Relaxed structures: F-43m SiGe(110) on I4/mmm Dy2O2Te(103)

3 cells of SiGe(110) on 2 of Dy2O2Te(103), with [1-10] along [010]; the film is strained by +2.6% and −0.3% in the plane and −0.8% along its normal. The learned potential PET-MAD placed the film on the substrate, for up to three pairs of terminations. DFT then relaxed up to 6 Å on each side of the interface, with the rest of the substrate held and the rest of the film rigid, and the same atoms of each slab alone.

The interface (Dy32Ge36H6O32Si36Te16), relaxed in r2SCAN+rVV10:
158
Lattice="3.8985 0 0 0 17.0228 0 0 0 60.48" pbc="T T F"
O 1.951 6.576 7.441
O 0.001 15.087 7.441
Te 3.891 1.752 8.102
Te 1.942 10.263 8.102
Dy 1.947 4.472 8.224
Dy 3.896 7.363 8.158
Dy 3.897 12.984 8.224
Dy 1.946 15.874 8.158
O 3.898 5.288 8.883
O 1.948 13.799 8.883
O 1.949 4.005 10.342
O 0 12.516 10.342
Dy 1.948 1.834 10.905
Te 1.951 7.575 10.945
Dy 3.897 10.346 10.905
Te 0.002 16.087 10.945
Dy 3.897 4.767 11.086
Dy 1.948 13.278 11.086
O 0 2.636 11.695
O 1.949 11.148 11.695
O 1.949 1.295 13.096
O 0 9.806 13.096
Dy 0 2.084 13.842
Te 1.949 4.881 13.804
Dy 0 7.679 13.767
Dy 1.949 10.595 13.842
Te 0 13.392 13.804
Dy 1.949 16.19 13.767
O 1.949 8.467 14.512
O 0 16.979 14.512
O 0 7.128 15.929
O 1.949 15.639 15.929
Te 1.949 2.203 16.637
Dy 0 5 16.599
Te 0 10.714 16.637
Dy 1.949 13.511 16.599
Dy 1.949 7.917 16.674
Dy 0 16.428 16.674
O 1.949 5.789 17.345
O 0 14.3 17.345
O 0 4.449 18.761
O 1.949 12.961 18.761
Dy 0 2.321 19.432
Dy 1.949 10.833 19.432
Dy 1.949 5.238 19.507
Te 0 8.036 19.47
Dy 0 13.749 19.507
Te 1.949 16.547 19.47
O 1.949 3.11 20.178
O 0 11.621 20.178
O 0 1.771 21.594
O 1.949 10.282 21.594
Dy 1.949 2.559 22.34
Te 0 5.357 22.302
Dy 1.949 8.154 22.265
Dy 0 11.071 22.34
Te 1.949 13.868 22.302
Dy 0 16.666 22.265
O 1.949 0.432 23.01
O 0 8.943 23.01
O 0.005 16.075 24.352
O 1.946 7.559 24.474
Dy 0.004 13.994 25.05
Dy 1.956 16.878 25.146
Te 0.019 2.73 25.166
Dy 1.959 5.415 25.199
Dy 3.893 8.343 25.179
Te 2.04 11.114 25.269
O 1.954 14.746 25.77
O 3.897 6.228 25.977
O 0.001 13.539 27.222
O 1.993 4.752 27.372
Te 0.033 0.007 27.661
Dy 2.005 2.55 27.943
Dy 3.829 11.559 27.979
Dy 1.944 14.493 27.978
Dy 0.053 5.558 28.133
Te 1.033 8.74 28.169
O 1.915 12.194 28.838
O 0.064 3.37 28.984
Ge 2.036 1.21 30.493
Ge 2.147 6.521 30.463
Si 0.053 14.223 30.487
Si 0.085 2.625 30.593
Si 0.22 7.944 30.556
Ge 1.992 12.797 30.727
Ge 0.15 9.638 32.322
Si 2.09 11.05 32.366
Si 2.045 16.909 32.448
Ge 0.198 4.081 32.482
Ge 0.093 15.505 32.491
Si 2.162 5.442 32.563
Ge 2.085 12.546 34.331
Ge 2.095 1.23 34.412
Si 0.154 2.624 34.389
Ge 2.096 6.917 34.414
Si 0.144 8.312 34.369
Si 0.132 13.991 34.357
Ge 0.143 4.056 36.322
Si 2.093 5.471 36.322
Ge 0.143 9.731 36.322
Si 2.093 11.146 36.322
Ge 0.143 15.405 36.322
Si 2.093 16.82 36.322
Ge 2.092 1.219 38.261
Si 0.144 2.634 38.261
Ge 2.092 6.894 38.261
Si 0.144 8.309 38.261
Ge 2.092 12.568 38.261
Si 0.144 13.983 38.261
Ge 0.143 4.056 40.201
Si 2.093 5.471 40.201
Ge 0.143 9.731 40.201
Si 2.093 11.146 40.201
Ge 0.143 15.405 40.201
Si 2.093 16.82 40.201
Ge 2.092 1.219 42.14
Si 0.144 2.634 42.14
Ge 2.092 6.894 42.14
Si 0.144 8.309 42.14
Ge 2.092 12.568 42.14
Si 0.144 13.983 42.14
Ge 0.143 4.056 44.079
Si 2.093 5.471 44.08
Ge 0.143 9.731 44.079
Si 2.093 11.146 44.08
Ge 0.143 15.405 44.079
Si 2.093 16.82 44.08
Ge 2.092 1.219 46.019
Si 0.144 2.634 46.019
Ge 2.092 6.894 46.019
Si 0.144 8.309 46.019
Ge 2.092 12.568 46.019
Si 0.144 13.983 46.019
Ge 0.147 4.057 47.954
Si 2.096 5.474 47.958
Ge 0.147 9.731 47.954
Si 2.096 11.148 47.958
Ge 0.147 15.406 47.954
Si 2.096 16.822 47.958
Ge 2.1 1.226 49.891
Si 0.15 2.631 49.892
Ge 2.1 6.9 49.891
Si 0.15 8.306 49.892
Ge 2.1 12.574 49.891
Si 0.15 13.98 49.892
Ge 0.151 4.091 51.776
Si 2.101 5.455 51.793
Ge 0.151 9.765 51.776
Si 2.101 11.13 51.793
Ge 0.151 15.44 51.776
Si 2.101 16.804 51.793
H 2.102 0.615 53.032
H 2.102 6.289 53.032
H 2.102 11.963 53.032
H 0.152 3.237 53.056
H 0.152 8.912 53.056
H 0.152 14.586 53.056

The strained slab of F-43m SiGe(110) alone (Ge36H6Si36), relaxed in r2SCAN+rVV10:
78
Lattice="3.8985 0 0 0 17.0228 0 0 0 35.84" pbc="T T F"
Ge 2.103 1.027 6.543
Ge 2.103 6.701 6.543
Ge 2.107 12.374 6.542
Si 0.154 2.211 7.282
Si 0.154 7.886 7.28
Si 0.158 13.558 7.282
Ge 0.156 4.085 8.704
Si 2.106 5.48 8.665
Ge 0.157 9.758 8.705
Si 2.106 11.153 8.664
Ge 0.157 15.432 8.704
Si 2.106 16.828 8.664
Ge 2.104 1.178 10.641
Si 0.155 2.599 10.649
Ge 2.105 6.853 10.642
Si 0.155 8.273 10.65
Ge 2.105 12.525 10.641
Si 0.156 13.946 10.65
Ge 0.154 4.028 12.597
Si 2.104 5.442 12.597
Ge 0.154 9.702 12.597
Si 2.104 11.117 12.597
Ge 0.154 15.376 12.597
Si 2.104 16.791 12.597
Ge 2.103 1.19 14.536
Si 0.155 2.605 14.536
Ge 2.103 6.865 14.536
Si 0.155 8.28 14.536
Ge 2.103 12.539 14.536
Si 0.155 13.954 14.536
Ge 0.154 4.028 16.475
Si 2.104 5.442 16.476
Ge 0.154 9.702 16.475
Si 2.104 11.117 16.476
Ge 0.154 15.376 16.475
Si 2.104 16.791 16.476
Ge 2.103 1.19 18.415
Si 0.155 2.605 18.415
Ge 2.103 6.865 18.415
Si 0.155 8.28 18.415
Ge 2.103 12.539 18.415
Si 0.155 13.954 18.415
Ge 0.154 4.028 20.354
Si 2.104 5.442 20.355
Ge 0.154 9.702 20.354
Si 2.104 11.117 20.355
Ge 0.154 15.376 20.354
Si 2.104 16.791 20.355
Ge 2.103 1.19 22.294
Si 0.155 2.605 22.294
Ge 2.103 6.865 22.294
Si 0.155 8.28 22.294
Ge 2.103 12.539 22.294
Si 0.155 13.954 22.294
Ge 0.158 4.028 24.229
Si 2.107 5.445 24.233
Ge 0.158 9.703 24.229
Si 2.107 11.119 24.233
Ge 0.158 15.377 24.229
Si 2.107 16.793 24.233
Ge 2.111 1.197 26.166
Si 0.161 2.603 26.167
Ge 2.111 6.871 26.166
Si 0.161 8.277 26.167
Ge 2.111 12.546 26.166
Si 0.161 13.951 26.167
Ge 0.162 4.062 28.051
Si 2.112 5.426 28.068
Ge 0.162 9.736 28.051
Si 2.112 11.101 28.068
Ge 0.162 15.411 28.051
Si 2.112 16.775 28.068
H 2.113 0.586 29.307
H 0.163 3.208 29.331
H 2.113 6.26 29.307
H 0.163 8.883 29.331
H 2.113 11.934 29.307
H 0.163 14.557 29.331
